Relaxed surfaces of HfSnNb (Cmce)

Miller indices refer to the conventional cell with roughly a = 15.3 Å, b = 5.7 Å, c = 5.7 Å. A slab's termination, or an adsorbate's site, needn't be the most stable one. Unless it was free, the lattice is the bulk crystal's, which may come from another functional.

A (100) slab (4 Hf, 4 Nb and 4 Sn atoms), relaxed in r2SCAN:
12
Lattice="5.7279 0 0 0 5.7274 0 0 0 20.1857" pbc="T T F"
Hf 0 0 7.846
Sn 2.864 0 7.801
Sn 0 2.864 7.801
Hf 2.864 2.864 7.846
Nb 4.361 1.368 10.093
Nb 1.497 1.496 10.093
Nb 4.231 4.231 10.093
Nb 1.367 4.36 10.093
Hf 0 0 12.339
Hf 2.864 2.864 12.339
Sn 2.864 0 12.385
Sn 0 2.864 12.385

A (100) slab with H added as an adsorbate (1 H, 4 Hf, 4 Nb and 4 Sn atoms), relaxed in r2SCAN with the first 8 atoms held:
13
Lattice="0 5.7274 0 -5.7279 0 0 0 0 20.1857" pbc="T T F"
Sn -2.864 0 6.551
Hf 0 0 6.596
Hf -2.864 2.864 6.596
Sn 0 2.864 6.551
Nb -1.367 1.367 8.843
Nb -4.231 1.496 8.843
Nb -1.496 4.231 8.843
Nb -4.36 4.36 8.843
Sn -5.533 3.03 11.077
Sn -3.03 5.532 11.077
Hf -0.189 0.189 11.256
Hf -2.634 2.634 11.259
H -1.406 1.406 12.35

A (100) slab with H added as an adsorbate (1 H, 4 Hf, 4 Nb and 4 Sn atoms), relaxed in r2SCAN with the first 8 atoms held:
13
Lattice="0 5.7274 0 -5.7279 0 0 0 0 20.1857" pbc="T T F"
Sn -2.864 0 6.551
Hf 0 0 6.596
Hf -2.864 2.864 6.596
Sn 0 2.864 6.551
Nb -1.367 1.368 8.843
Nb -4.231 1.496 8.843
Nb -1.497 4.231 8.843
Nb -4.361 4.36 8.843
Sn -0.009 2.868 11.092
Sn -2.864 5.723 11.092
Hf -5.726 0.007 11.17
Hf -2.877 2.855 11.435
H -2.805 2.94 13.281
